Relaxed structures: Pnnm Ti2Se(010) on P63/mmc Ti3Al(0001)

3 cells of Ti2Se(010) on 4 of Ti3Al(0001), with [001] along [1-100]; the film is strained by −1.9% and −3.4% in the plane and +2.4% along its normal. The learned potential PET-MAD placed the film on the substrate, for up to three pairs of terminations. DFT then relaxed up to 6 Å on each side of the interface, with the rest of the substrate held and the rest of the film rigid, and the same atoms of each slab alone.

The interface (20 Al, 36 Se and 132 Ti atoms), relaxed in r2SCAN+rVV10:
188
Lattice="0 9.9428 0 -11.4809 0 0 0 0 38.4" pbc="T T F"
Al -5.745 3.312 6.675
Al -0.004 3.312 6.675
Al -8.615 8.283 6.675
Al -2.874 8.283 6.675
Ti -9.964 0.874 6.781
Ti -7.267 0.877 6.775
Ti -4.223 0.874 6.781
Ti -1.526 0.877 6.775
Ti -8.614 3.208 6.778
Ti -2.873 3.208 6.778
Ti -10.137 5.848 6.775
Ti -7.094 5.845 6.781
Ti -4.396 5.848 6.775
Ti -1.353 5.845 6.781
Ti -5.744 8.179 6.778
Ti -0.003 8.179 6.778
Ti -11.479 1.684 9.004
Ti -5.739 1.684 9.004
Ti -10.065 4.131 9.003
Ti -7.153 4.133 9.006
Ti -4.325 4.131 9.003
Ti -1.413 4.133 9.006
Ti -8.609 6.656 9.004
Ti -2.869 6.656 9.004
Ti -10.024 9.104 9.006
Ti -7.195 9.103 9.003
Ti -4.283 9.104 9.006
Ti -1.455 9.103 9.003
Al -8.61 1.658 9.06
Al -2.87 1.658 9.06
Al -5.74 6.63 9.06
Al 0.001 6.63 9.06
Ti -10.016 0.846 11.345
Ti -7.205 0.846 11.345
Ti -4.276 0.846 11.345
Ti -1.465 0.846 11.345
Ti -8.611 3.28 11.345
Al -5.741 3.314 11.345
Ti -2.87 3.28 11.345
Al 0 3.314 11.345
Ti -10.076 5.817 11.345
Ti -7.146 5.817 11.345
Ti -4.335 5.817 11.345
Ti -1.405 5.817 11.345
Al -8.611 8.286 11.345
Ti -5.741 8.251 11.345
Al -2.87 8.286 11.345
Ti 0 8.251 11.345
Ti -5.777 1.707 13.596
Al -2.822 1.65 13.553
Ti -4.354 4.105 13.603
Ti -1.454 4.171 13.628
Ti -2.804 6.668 13.6
Ti -4.301 9.031 13.608
Ti -1.48 9.085 13.647
Ti -11.463 1.607 13.678
Al -8.61 1.692 13.665
Ti -10.051 4.143 13.699
Ti -7.183 4.181 13.693
Al -11.425 6.635 13.664
Al -5.765 6.653 13.658
Ti -9.927 9.135 13.71
Ti -7.176 9.121 13.736
Ti -8.594 6.701 13.753
Ti -4.367 0.851 15.575
Al -0.16 3.296 15.721
Ti -4.181 5.742 15.689
Ti -2.845 3.173 15.834
Ti -1.564 0.713 15.897
Ti -7.174 0.912 15.925
Al -5.767 3.291 15.902
Ti -1.452 5.993 15.897
Ti -11.353 8.338 15.911
Ti -9.851 0.805 16.005
Ti -7.04 5.754 16.037
Al -2.958 8.298 15.995
Ti -8.677 3.285 16.134
Ti -9.908 5.855 16.057
Al -8.474 8.298 16.237
Ti -5.736 8.256 16.223
Se -11.361 0.184 17.875
Ti -3.983 0.2 17.895
Se -11.362 6.696 17.905
Se -10.901 3.465 17.982
Ti -4.101 3.558 18.048
Ti -4.073 6.68 17.958
Ti -1.543 1.991 18.397
Ti -1.578 4.923 18.416
Ti -1.598 8.42 18.419
Ti -7.379 0.111 18.549
Ti -7.339 3.432 18.623
Ti -7.397 6.848 18.605
Ti -9.723 8.432 18.927
Ti -9.622 1.714 19.096
Ti -9.623 5.189 19.128
Se -5.488 8.446 19.077
Se -5.502 1.786 19.192
Se -5.584 5.149 19.231
Se -2.639 0.182 20.007
Se -2.654 6.752 20.025
Se -2.696 3.449 20.121
Ti -0.149 0.149 20.568
Ti -0.147 3.459 20.59
Ti -0.148 6.769 20.582
Se -9.072 0.113 20.924
Se -9.052 3.45 20.932
Se -9.066 6.822 20.924
Ti -7.188 8.447 21.045
Ti -4.929 0.14 21.134
Ti -7.211 1.773 21.089
Ti -7.231 5.136 21.123
Ti -4.947 6.799 21.14
Ti -4.974 3.46 21.17
Ti -2.144 1.796 21.946
Ti -2.144 5.126 21.941
Ti -2.149 8.439 21.91
Ti -10.317 1.799 22.51
Ti -10.309 5.132 22.508
Ti -10.331 8.439 22.509
Ti -7.583 0.146 23.315
Ti -5.292 1.803 23.345
Ti -7.583 3.46 23.315
Ti -5.292 5.118 23.345
Ti -7.583 6.775 23.315
Ti -5.292 8.432 23.345
Se -3.432 0.149 23.457
Se -3.432 3.464 23.457
Se -3.432 6.778 23.457
Ti -0.858 0.147 23.856
Ti -0.858 3.461 23.856
Ti -0.858 6.776 23.856
Se -9.853 0.159 24.447
Se -9.853 3.473 24.447
Se -9.853 6.787 24.447
Se -7.048 1.801 25.265
Ti -2.72 1.809 25.253
Se -7.048 5.115 25.265
Ti -2.72 5.123 25.253
Se -7.048 8.43 25.265
Ti -2.72 8.438 25.253
Ti -5.184 0.149 25.743
Ti -5.184 3.464 25.743
Ti -5.184 6.778 25.743
Ti -10.923 1.807 26.108
Ti -10.923 5.121 26.108
Ti -10.923 8.435 26.108
Ti -8.465 0.146 26.574
Se -1.305 0.151 26.577
Ti -8.465 3.461 26.574
Se -1.305 3.465 26.577
Ti -8.465 6.775 26.574
Se -1.305 6.779 26.577
Se -4.102 1.805 27.353
Se -4.102 5.12 27.353
Se -4.102 8.434 27.353
Ti -6.589 1.804 27.971
Ti -6.589 5.119 27.971
Ti -6.589 8.433 27.971
Se -9.195 1.806 28.329
Se -9.195 5.12 28.329
Se -9.195 8.434 28.329
Ti -11.055 0.149 28.52
Ti -1.856 1.808 28.536
Ti -11.055 3.463 28.52
Ti -1.856 5.122 28.536
Ti -11.055 6.777 28.52
Ti -1.856 8.436 28.536
Ti -4.553 0.147 29.247
Ti -4.553 3.462 29.247
Ti -4.553 6.776 29.247
Ti -7.92 0.146 29.85
Ti -7.92 3.461 29.85
Ti -7.92 6.775 29.85
Ti -1.414 0.149 30.714
Ti -10.593 1.807 30.654
Ti -1.414 3.464 30.714
Ti -10.593 5.122 30.654
Ti -1.414 6.778 30.714
Ti -10.593 8.436 30.654
Ti -5.988 1.801 30.873
Se -3.396 1.805 30.914
Ti -5.988 5.115 30.873
Se -3.396 5.119 30.914
Ti -5.988 8.429 30.873
Se -3.396 8.433 30.914
Se -8.312 1.805 31.808
Se -8.312 5.119 31.808
Se -8.313 8.433 31.808

The strained slab of Pnnm Ti2Se(010) alone (36 Se and 72 Ti atoms), relaxed in r2SCAN+rVV10:
108
Lattice="0 9.9428 0 -11.4809 0 0 0 0 28" pbc="T T F"
Se -11.2 0.191 6.979
Se -11.2 3.505 6.979
Se -11.2 6.819 6.979
Ti -3.849 0.19 7.116
Ti -3.849 3.504 7.116
Ti -3.849 6.818 7.116
Ti -1.562 1.848 7.625
Ti -1.561 5.162 7.626
Ti -1.561 8.476 7.626
Ti -7.537 0.19 8.044
Ti -7.537 3.504 8.044
Ti -7.537 6.819 8.044
Se -5.526 1.847 8.174
Se -5.526 5.161 8.174
Se -5.526 8.476 8.173
Ti -9.8 1.848 8.376
Ti -9.8 5.162 8.376
Ti -9.8 8.477 8.376
Se -2.661 0.19 9.238
Se -2.661 3.505 9.238
Se -2.661 6.819 9.238
Ti -0.153 0.191 9.76
Ti -0.153 3.506 9.76
Ti -0.153 6.82 9.76
Se -9.071 0.191 10.183
Ti -7.191 1.847 10.235
Se -9.071 3.505 10.183
Ti -7.191 5.161 10.235
Se -9.071 6.82 10.183
Ti -7.191 8.476 10.235
Ti -4.944 0.189 10.292
Ti -4.944 3.503 10.292
Ti -4.944 6.817 10.292
Ti -2.131 1.847 11.115
Ti -2.131 5.162 11.115
Ti -2.131 8.476 11.115
Ti -10.323 1.851 11.723
Ti -10.323 5.165 11.723
Ti -10.323 8.479 11.723
Ti -7.563 0.187 12.495
Ti -5.272 1.844 12.526
Ti -7.563 3.501 12.495
Ti -5.272 5.159 12.526
Ti -7.563 6.816 12.495
Ti -5.272 8.473 12.526
Se -3.412 0.19 12.637
Se -3.412 3.505 12.637
Se -3.412 6.819 12.637
Ti -0.838 0.188 13.036
Ti -0.838 3.502 13.036
Ti -0.838 6.816 13.036
Se -9.833 0.2 13.627
Se -9.833 3.514 13.627
Se -9.833 6.828 13.627
Se -7.029 1.842 14.445
Ti -2.701 1.85 14.434
Se -7.029 5.156 14.445
Ti -2.701 5.164 14.434
Se -7.029 8.47 14.445
Ti -2.701 8.478 14.434
Ti -5.164 0.19 14.924
Ti -5.164 3.505 14.924
Ti -5.164 6.819 14.924
Ti -10.903 1.848 15.288
Ti -10.903 5.162 15.288
Ti -10.903 8.476 15.288
Ti -8.446 0.187 15.754
Se -1.286 0.192 15.757
Ti -8.446 3.502 15.754
Se -1.286 3.506 15.757
Ti -8.446 6.816 15.754
Se -1.286 6.82 15.757
Se -4.082 1.846 16.533
Se -4.082 5.16 16.533
Se -4.082 8.475 16.533
Ti -6.569 1.845 17.151
Ti -6.569 5.16 17.151
Ti -6.569 8.474 17.151
Se -9.175 1.847 17.509
Se -9.175 5.161 17.509
Se -9.175 8.475 17.509
Ti -11.035 0.19 17.7
Ti -1.836 1.849 17.716
Ti -11.035 3.504 17.7
Ti -1.836 5.163 17.716
Ti -11.035 6.818 17.7
Ti -1.836 8.477 17.716
Ti -4.533 0.188 18.427
Ti -4.533 3.502 18.427
Ti -4.533 6.817 18.427
Ti -7.901 0.187 19.03
Ti -7.901 3.502 19.03
Ti -7.901 6.816 19.03
Ti -10.573 1.848 19.834
Ti -10.573 5.163 19.834
Ti -10.573 8.477 19.834
Ti -1.394 0.19 19.894
Ti -1.394 3.505 19.894
Ti -1.394 6.819 19.894
Ti -5.968 1.841 20.053
Se -3.376 1.846 20.095
Ti -5.968 5.156 20.053
Se -3.376 5.16 20.095
Ti -5.968 8.47 20.053
Se -3.376 8.474 20.095
Se -8.293 1.845 20.988
Se -8.293 5.16 20.988
Se -8.293 8.474 20.988

The interface (20 Al, 36 Se and 132 Ti atoms), relaxed in r2SCAN+rVV10:
188
Lattice="0 9.9428 0 -11.4809 0 0 0 0 38.4" pbc="T T F"
Al -5.745 3.312 6.766
Al -0.004 3.312 6.766
Al -8.615 8.283 6.766
Al -2.874 8.283 6.766
Ti -9.964 0.874 6.872
Ti -7.267 0.877 6.866
Ti -4.223 0.874 6.872
Ti -1.526 0.877 6.866
Ti -8.614 3.208 6.869
Ti -2.873 3.208 6.869
Ti -10.137 5.848 6.866
Ti -7.094 5.845 6.872
Ti -4.396 5.848 6.866
Ti -1.353 5.845 6.872
Ti -5.744 8.179 6.869
Ti -0.003 8.179 6.869
Ti -11.479 1.684 9.095
Ti -5.739 1.684 9.095
Ti -10.065 4.131 9.094
Ti -7.153 4.133 9.097
Ti -4.325 4.131 9.094
Ti -1.413 4.133 9.097
Ti -8.609 6.656 9.095
Ti -2.869 6.656 9.095
Ti -10.024 9.104 9.097
Ti -7.195 9.103 9.094
Ti -4.283 9.104 9.097
Ti -1.455 9.103 9.094
Al -8.61 1.658 9.151
Al -2.87 1.658 9.151
Al -5.74 6.63 9.151
Al 0.001 6.63 9.151
Ti -10.016 0.846 11.436
Ti -7.205 0.846 11.436
Ti -4.276 0.846 11.436
Ti -1.465 0.846 11.436
Ti -8.611 3.28 11.436
Al -5.741 3.314 11.436
Ti -2.87 3.28 11.436
Al 0 3.314 11.436
Ti -10.076 5.817 11.436
Ti -7.146 5.817 11.436
Ti -4.335 5.817 11.436
Ti -1.405 5.817 11.436
Al -8.611 8.286 11.436
Ti -5.741 8.251 11.436
Al -2.87 8.286 11.436
Ti 0 8.251 11.436
Al -8.645 1.623 13.64
Ti -5.706 1.637 13.725
Ti -7.115 4.086 13.676
Ti -10.098 4.176 13.714
Ti -4.255 4.181 13.694
Al -5.72 6.629 13.74
Ti -8.643 6.654 13.699
Ti -10.051 9.108 13.741
Ti -7.189 9.067 13.711
Al -2.853 1.659 13.78
Ti -0.001 1.709 13.803
Ti -1.393 4.155 13.796
Ti -2.876 6.673 13.783
Al -0.01 6.659 13.777
Ti -4.256 9.104 13.823
Ti -1.446 9.073 13.828
Ti -8.642 3.294 15.746
Al -5.53 3.285 15.773
Ti -7.29 5.719 15.841
Ti -7.31 0.915 15.872
Al -8.607 8.271 15.927
Ti -9.966 0.882 16.015
Ti -10.078 5.779 16.041
Ti -5.823 8.215 16.044
Ti -1.442 0.701 16.078
Ti -4.199 0.849 16.128
Al -11.464 3.303 16.143
Ti -4.232 5.759 16.089
Ti -1.42 5.992 16.119
Ti -2.789 3.256 16.159
Ti -11.28 8.24 16.248
Al -2.973 8.267 16.198
Se -6.144 0.02 17.877
Se -6.643 3.247 17.89
Se -6.13 6.468 17.88
Se -11.293 0.019 18.347
Ti -9.005 3.124 18.271
Ti -8.667 6.735 18.313
Ti -8.693 9.735 18.333
Se -11.271 6.491 18.364
Ti -1.871 1.71 18.565
Ti -4.205 3.26 18.644
Ti -1.819 4.781 18.572
Ti -1.657 8.216 18.601
Ti -3.861 6.611 18.798
Ti -3.879 9.801 18.824
Se -11.367 3.236 18.934
Ti -6.64 8.217 19.717
Ti -6.777 1.559 19.792
Ti -6.792 4.922 19.788
Ti -10.152 8.219 20.164
Ti -10.045 1.531 20.27
Ti -10.035 4.941 20.257
Ti -1.334 6.544 20.887
Ti -1.345 9.873 20.892
Ti -3.576 1.599 20.968
Ti -3.576 4.886 20.964
Ti -3.57 8.209 20.982
Ti -1.331 3.239 21.056
Se -5.454 3.244 21.197
Se -5.418 6.555 21.242
Se -5.414 9.869 21.243
Ti -8.062 3.242 21.607
Ti -8.053 6.579 21.577
Ti -8.05 9.844 21.581
Se -10.563 6.567 22.112
Se -10.565 9.849 22.118
Se -10.546 3.24 22.15
Se -1.863 1.567 22.936
Se -1.864 4.906 22.936
Se -1.853 8.208 22.92
Ti -6.195 1.59 22.977
Ti -6.195 4.896 22.978
Ti -6.195 8.213 22.982
Ti -3.724 3.236 23.426
Ti -3.724 6.55 23.426
Ti -3.724 9.865 23.426
Ti -9.468 1.58 23.789
Ti -9.468 4.894 23.789
Ti -9.468 8.209 23.789
Se -7.603 3.246 24.264
Ti -0.45 3.236 24.274
Se -7.603 6.56 24.264
Ti -0.45 6.551 24.274
Se -7.603 9.874 24.264
Ti -0.45 9.865 24.274
Se -4.797 1.569 25.087
Se -4.797 4.884 25.087
Se -4.797 8.198 25.087
Ti -2.308 1.575 25.674
Ti -2.308 4.89 25.674
Ti -2.308 8.204 25.674
Se -11.22 1.583 26.072
Se -11.22 4.897 26.072
Se -11.22 8.212 26.072
Ti -7.068 1.584 26.217
Ti -9.36 3.242 26.185
Ti -7.068 4.898 26.217
Ti -9.36 6.556 26.185
Ti -7.068 8.213 26.217
Ti -9.36 9.87 26.185
Ti -4.305 3.232 26.985
Ti -4.305 6.547 26.985
Ti -4.305 9.861 26.985
Ti -1.057 3.238 27.565
Ti -1.057 6.552 27.565
Ti -1.057 9.867 27.565
Ti -9.753 1.584 28.443
Ti -7.491 3.239 28.434
Ti -9.753 4.898 28.443
Ti -7.491 6.553 28.434
Ti -9.753 8.212 28.443
Ti -7.491 9.867 28.434
Se -5.608 1.58 28.489
Se -5.608 4.894 28.489
Se -5.608 8.208 28.489
Ti -3.052 1.576 28.943
Ti -3.052 4.89 28.943
Ti -3.052 8.204 28.943
Se -0.561 1.582 29.44
Se -0.561 4.896 29.44
Se -0.561 8.21 29.44
Ti -4.873 3.234 30.278
Ti -4.873 6.549 30.278
Ti -4.873 9.863 30.278
Ti -7.155 1.579 30.604
Se -9.136 3.238 30.55
Ti -7.155 4.893 30.604
Se -9.136 6.552 30.55
Ti -7.155 8.207 30.604
Se -9.136 9.867 30.55
Ti -1.726 3.239 30.968
Ti -1.726 6.553 30.968
Ti -1.726 9.867 30.968
Ti -10.876 1.579 31.544
Ti -10.876 4.894 31.544
Ti -10.876 8.208 31.544
Se -3.544 1.58 31.706
Se -3.544 4.894 31.706
Se -3.544 8.209 31.706

The strained slab of Pnnm Ti2Se(010) alone (36 Se and 72 Ti atoms), relaxed in r2SCAN+rVV10:
108
Lattice="0 9.9428 0 -11.4809 0 0 0 0 28" pbc="T T F"
Se -6.256 3.225 6.975
Se -6.256 6.539 6.975
Se -6.256 9.853 6.975
Se -11.179 3.223 7.813
Se -11.179 6.537 7.813
Se -11.179 9.852 7.813
Ti -8.597 3.224 7.864
Ti -8.597 6.538 7.864
Ti -8.597 9.853 7.864
Ti -1.69 1.566 8.04
Ti -1.69 4.88 8.04
Ti -1.69 8.195 8.04
Ti -3.985 3.224 8.142
Ti -3.985 6.538 8.142
Ti -3.985 9.852 8.142
Ti -6.674 1.567 8.931
Ti -6.674 4.882 8.931
Ti -6.674 8.196 8.931
Ti -10.055 1.566 9.527
Ti -10.055 4.88 9.527
Ti -10.055 8.195 9.527
Ti -1.307 3.222 10.228
Ti -1.307 6.537 10.228
Ti -1.307 9.851 10.228
Ti -3.579 1.567 10.281
Ti -3.579 4.881 10.281
Ti -3.579 8.195 10.281
Se -5.433 3.225 10.493
Se -5.433 6.539 10.493
Se -5.433 9.853 10.493
Ti -8.04 3.225 10.838
Ti -8.04 6.539 10.838
Ti -8.04 9.853 10.838
Se -10.539 3.223 11.416
Se -10.539 6.537 11.417
Se -10.539 9.852 11.417
Se -1.848 1.564 12.223
Se -1.848 4.878 12.223
Se -1.848 8.193 12.223
Ti -6.181 1.569 12.251
Ti -6.181 4.883 12.251
Ti -6.181 8.198 12.251
Ti -3.712 3.221 12.711
Ti -3.712 6.535 12.711
Ti -3.712 9.85 12.711
Ti -9.455 1.565 13.073
Ti -9.455 4.879 13.073
Ti -9.455 8.194 13.073
Se -7.59 3.231 13.549
Se -7.59 6.545 13.549
Se -7.59 9.859 13.549
Ti -0.437 3.221 13.558
Ti -0.437 6.535 13.558
Ti -0.437 9.85 13.558
Se -4.784 1.554 14.371
Se -4.784 4.869 14.371
Se -4.784 8.183 14.371
Ti -2.296 1.56 14.958
Ti -2.296 4.875 14.958
Ti -2.296 8.189 14.958
Se -11.208 1.568 15.356
Se -11.208 4.882 15.356
Se -11.208 8.197 15.356
Ti -7.055 1.569 15.501
Ti -9.348 3.227 15.47
Ti -7.055 4.883 15.501
Ti -9.348 6.541 15.47
Ti -7.055 8.197 15.501
Ti -9.348 9.855 15.47
Ti -4.292 3.217 16.27
Ti -4.292 6.532 16.27
Ti -4.292 9.846 16.27
Ti -1.044 3.223 16.849
Ti -1.044 6.537 16.849
Ti -1.044 9.851 16.849
Ti -9.74 1.569 17.727
Ti -7.479 3.223 17.719
Ti -9.74 4.883 17.727
Ti -7.479 6.538 17.719
Ti -9.74 8.197 17.727
Ti -7.479 9.852 17.719
Se -5.595 1.565 17.773
Se -5.595 4.879 17.773
Se -5.595 8.193 17.773
Ti -3.04 1.561 18.228
Ti -3.04 4.875 18.228
Ti -3.04 8.189 18.228
Se -0.548 1.567 18.725
Se -0.548 4.881 18.725
Se -0.548 8.195 18.725
Ti -4.861 3.219 19.562
Ti -4.861 6.534 19.562
Ti -4.861 9.848 19.562
Se -9.123 3.223 19.835
Se -9.123 6.537 19.835
Se -9.123 9.851 19.835
Ti -7.143 1.563 19.888
Ti -7.143 4.878 19.888
Ti -7.143 8.192 19.888
Ti -1.714 3.223 20.252
Ti -1.714 6.538 20.252
Ti -1.714 9.852 20.252
Ti -10.864 1.564 20.829
Ti -10.864 4.879 20.829
Ti -10.864 8.193 20.829
Se -3.531 1.565 20.99
Se -3.531 4.879 20.99
Se -3.531 8.194 20.99

The interface (20 Al, 36 Se and 132 Ti atoms), relaxed in r2SCAN+rVV10:
188
Lattice="0 9.9428 0 -11.4809 0 0 0 0 40.32" pbc="T T F"
Al -5.745 3.312 6.963
Al -0.004 3.312 6.963
Al -8.615 8.283 6.963
Al -2.874 8.283 6.963
Ti -9.964 0.874 7.07
Ti -7.267 0.877 7.063
Ti -4.223 0.874 7.07
Ti -1.526 0.877 7.063
Ti -8.614 3.208 7.067
Ti -2.873 3.208 7.067
Ti -10.137 5.848 7.063
Ti -7.094 5.845 7.07
Ti -4.396 5.848 7.063
Ti -1.353 5.845 7.07
Ti -5.744 8.179 7.067
Ti -0.003 8.179 7.067
Ti -11.479 1.684 9.293
Al -8.61 1.658 9.349
Ti -5.739 1.684 9.293
Al -2.87 1.658 9.349
Ti -10.065 4.131 9.291
Ti -7.153 4.133 9.294
Ti -4.325 4.131 9.291
Ti -1.413 4.133 9.294
Al -5.74 6.63 9.349
Al 0.001 6.63 9.349
Ti -8.609 6.656 9.293
Ti -2.869 6.656 9.293
Ti -10.024 9.104 9.294
Ti -7.195 9.103 9.291
Ti -4.283 9.104 9.294
Ti -1.455 9.103 9.291
Ti -10.016 0.846 11.634
Ti -7.205 0.846 11.634
Ti -4.276 0.846 11.634
Ti -1.465 0.846 11.634
Ti -8.611 3.28 11.634
Al -5.741 3.314 11.634
Ti -2.87 3.28 11.634
Al 0 3.314 11.634
Ti -10.076 5.817 11.634
Ti -7.146 5.817 11.634
Ti -4.335 5.817 11.634
Ti -1.405 5.817 11.634
Al -8.611 8.286 11.634
Ti -5.741 8.251 11.634
Al -2.87 8.286 11.634
Ti 0 8.251 11.634
Ti -4.21 4.115 13.717
Ti -5.708 1.523 13.805
Al -5.733 6.525 13.834
Ti -2.812 6.59 13.782
Ti -4.247 9.039 13.838
Al -2.837 1.724 13.905
Ti -7.258 9.065 13.909
Ti -1.484 9.236 13.945
Al -8.625 1.692 13.988
Ti -7.025 3.985 13.987
Ti -8.712 6.708 13.952
Ti -10.044 9.192 14
Ti -9.969 4.213 14.059
Ti -1.348 4.212 14.103
Ti -0.051 1.741 14.216
Al -0.026 6.711 14.163
Al -4.979 2.947 15.91
Ti -4.053 5.585 15.906
Ti -5.679 8.119 15.93
Ti -7.387 5.861 16.044
Al -2.744 7.963 15.96
Ti -3.631 0.437 16.131
Ti -6.969 0.927 16.102
Al -8.62 8.399 16.272
Ti -8.476 3.37 16.377
Al -11.248 3.501 16.425
Ti -0.076 8.676 16.357
Ti -2.414 3.013 16.51
Ti -9.813 0.986 16.585
Ti -10.027 6.078 16.785
Ti -1.405 5.769 16.856
Se -5.692 6.245 17.741
Se -6.42 3.014 17.897
Se -5.807 9.588 17.883
Ti -4.165 4.43 18.334
Ti -3.924 7.887 18.251
Ti -0.537 1.206 18.404
Ti -4.286 1.536 18.354
Ti -7.795 1.086 18.744
Ti -7.405 7.749 18.731
Ti -10.097 8.825 18.703
Ti -10.119 3.738 18.939
Ti -7.434 4.983 19.104
Se -2.523 2.923 19.395
Se -2.547 6.162 19.457
Se -9.518 6.33 19.47
Se -2.719 9.668 19.455
Ti -5.421 2.907 20.324
Ti -5.235 6.247 20.285
Ti -5.367 9.521 20.344
Ti -9.994 1.216 20.399
Ti -0.283 6.239 20.523
Se -8.153 3.049 20.613
Se -8.135 9.305 20.615
Ti -0.573 9.499 20.715
Ti -0.493 2.896 20.782
Ti -3.293 1.267 21.414
Ti -3.242 4.519 21.394
Ti -3.246 7.905 21.372
Ti -6.836 1.215 22.004
Ti -6.621 4.564 22.099
Ti -6.65 7.81 22.073
Ti -9.501 6.201 22.662
Ti -0.241 1.222 22.839
Ti -9.494 2.904 22.788
Ti -0.243 4.604 22.83
Ti -0.252 7.824 22.822
Ti -9.492 9.481 22.788
Se -2.071 2.899 23.007
Se -2.105 6.209 22.979
Se -2.089 9.514 22.995
Ti -4.689 2.883 23.336
Ti -4.674 6.203 23.344
Ti -4.696 9.529 23.337
Se -7.201 2.877 23.925
Se -7.201 6.191 23.925
Se -7.201 9.505 23.925
Se -10.007 1.238 24.746
Ti -2.852 1.227 24.735
Ti -2.852 4.541 24.735
Se -10.007 4.552 24.746
Se -10.007 7.866 24.746
Ti -2.852 7.856 24.735
Ti -0.388 2.885 25.226
Ti -0.388 6.2 25.226
Ti -0.388 9.514 25.226
Ti -6.132 1.23 25.589
Ti -6.132 4.544 25.589
Ti -6.132 7.858 25.589
Ti -8.595 2.886 26.073
Se -4.267 2.895 26.064
Ti -8.595 6.2 26.073
Se -4.267 6.209 26.064
Ti -8.595 9.514 26.073
Se -4.267 9.524 26.064
Se -1.461 1.219 26.886
Se -1.461 4.533 26.886
Se -1.461 7.847 26.886
Ti -10.453 1.227 27.46
Ti -10.453 4.541 27.46
Ti -10.453 7.855 27.46
Se -7.902 1.23 27.864
Se -7.902 4.544 27.864
Se -7.902 7.858 27.864
Ti -3.746 1.23 27.984
Ti -6.03 2.887 27.977
Ti -3.746 4.544 27.984
Ti -6.03 6.201 27.977
Ti -3.746 7.858 27.984
Ti -6.03 9.515 27.977
Ti -0.95 2.88 28.756
Ti -0.95 6.194 28.756
Ti -0.95 9.508 28.756
Ti -9.15 2.884 29.453
Ti -9.15 6.198 29.453
Ti -9.15 9.512 29.453
Ti -6.442 1.23 30.08
Ti -6.442 4.545 30.08
Ti -6.442 7.859 30.08
Se -2.306 1.226 30.235
Ti -4.23 2.884 30.202
Se -2.306 4.54 30.235
Ti -4.23 6.198 30.202
Se -2.306 7.854 30.235
Ti -4.23 9.512 30.202
Ti -11.169 1.223 30.677
Ti -11.169 4.537 30.677
Ti -11.169 7.852 30.677
Se -8.546 1.224 31.465
Se -8.546 4.538 31.465
Se -8.546 7.853 31.465
Ti -1.535 2.882 31.954
Ti -1.535 6.196 31.954
Ti -1.535 9.51 31.954
Ti -10.145 2.882 32.499
Ti -10.145 6.197 32.499
Ti -10.145 9.511 32.499
Se -0.336 1.225 33.445
Se -0.336 4.539 33.445
Se -0.336 7.854 33.445

The strained slab of Pnnm Ti2Se(010) alone (36 Se and 72 Ti atoms), relaxed in r2SCAN+rVV10:
108
Lattice="0 9.9428 0 -11.4809 0 0 0 0 30.24" pbc="T T F"
Se -5.807 6.176 7.026
Se -6.056 2.933 7.122
Se -6.055 9.42 7.121
Ti -4.207 4.472 7.931
Ti -4.207 7.88 7.93
Ti -4.391 1.205 8.04
Se -9.4 6.177 8.248
Ti -7.19 1.204 8.55
Ti -7.258 4.735 8.565
Ti -7.257 7.618 8.564
Se -2.645 6.176 9.022
Se -2.694 2.831 9.069
Se -2.694 9.521 9.068
Ti -5.332 2.92 9.836
Ti -5.293 6.176 9.772
Ti -5.332 9.431 9.835
Se -7.943 2.937 10.23
Se -7.943 9.416 10.229
Ti -9.831 1.206 10.284
Ti -9.775 4.649 10.289
Ti -9.777 7.708 10.288
Ti -0.555 2.906 10.423
Ti -0.531 6.177 10.44
Ti -0.556 9.449 10.423
Ti -3.287 4.511 11.048
Ti -3.288 7.841 11.048
Ti -3.331 1.204 11.065
Ti -6.664 1.201 11.736
Ti -6.646 4.555 11.729
Ti -6.651 7.788 11.726
Ti -0.214 1.206 12.499
Ti -9.413 2.868 12.487
Ti -0.23 4.522 12.533
Ti -9.445 6.181 12.521
Ti -0.23 7.833 12.534
Ti -9.413 9.491 12.487
Se -2.087 2.857 12.648
Se -2.087 9.496 12.648
Se -2.092 6.176 12.653
Ti -4.663 2.866 13.035
Ti -4.659 6.176 13.028
Ti -4.663 9.486 13.035
Se -7.148 2.854 13.619
Se -7.148 6.168 13.619
Se -7.148 9.482 13.619
Se -9.954 1.215 14.44
Ti -2.799 1.204 14.429
Se -9.954 4.529 14.44
Ti -2.799 4.518 14.429
Se -9.954 7.843 14.44
Ti -2.799 7.833 14.429
Ti -0.335 2.862 14.921
Ti -0.335 6.177 14.921
Ti -0.335 9.491 14.921
Ti -6.079 1.207 15.284
Ti -6.079 4.521 15.284
Ti -6.079 7.835 15.284
Ti -8.542 2.863 15.768
Se -4.213 2.872 15.759
Ti -8.542 6.177 15.768
Se -4.213 6.186 15.759
Ti -8.542 9.491 15.768
Se -4.213 9.501 15.759
Se -1.408 1.196 16.581
Se -1.408 4.51 16.581
Se -1.408 7.824 16.581
Ti -10.4 1.204 17.155
Ti -10.4 4.518 17.155
Ti -10.4 7.832 17.155
Se -7.848 1.207 17.559
Se -7.848 4.521 17.559
Se -7.848 7.835 17.559
Ti -3.693 1.207 17.678
Ti -5.976 2.864 17.671
Ti -3.693 4.521 17.678
Ti -5.976 6.178 17.671
Ti -3.693 7.835 17.678
Ti -5.976 9.492 17.671
Ti -0.897 2.857 18.45
Ti -0.897 6.171 18.45
Ti -0.897 9.485 18.45
Ti -9.097 2.861 19.147
Ti -9.097 6.175 19.147
Ti -9.097 9.489 19.147
Ti -6.389 1.207 19.775
Ti -6.389 4.521 19.775
Ti -6.389 7.836 19.775
Se -2.253 1.202 19.93
Ti -4.176 2.861 19.896
Se -2.253 4.517 19.93
Ti -4.176 6.175 19.896
Se -2.253 7.831 19.93
Ti -4.176 9.489 19.896
Ti -11.116 1.2 20.371
Ti -11.116 4.514 20.371
Ti -11.116 7.829 20.371
Se -8.492 1.201 21.159
Se -8.492 4.515 21.159
Se -8.492 7.83 21.159
Ti -1.482 2.859 21.649
Ti -1.482 6.173 21.649
Ti -1.482 9.487 21.649
Ti -10.091 2.86 22.194
Ti -10.091 6.174 22.194
Ti -10.091 9.488 22.194
Se -0.282 1.202 23.14
Se -0.282 4.516 23.14
Se -0.282 7.83 23.14
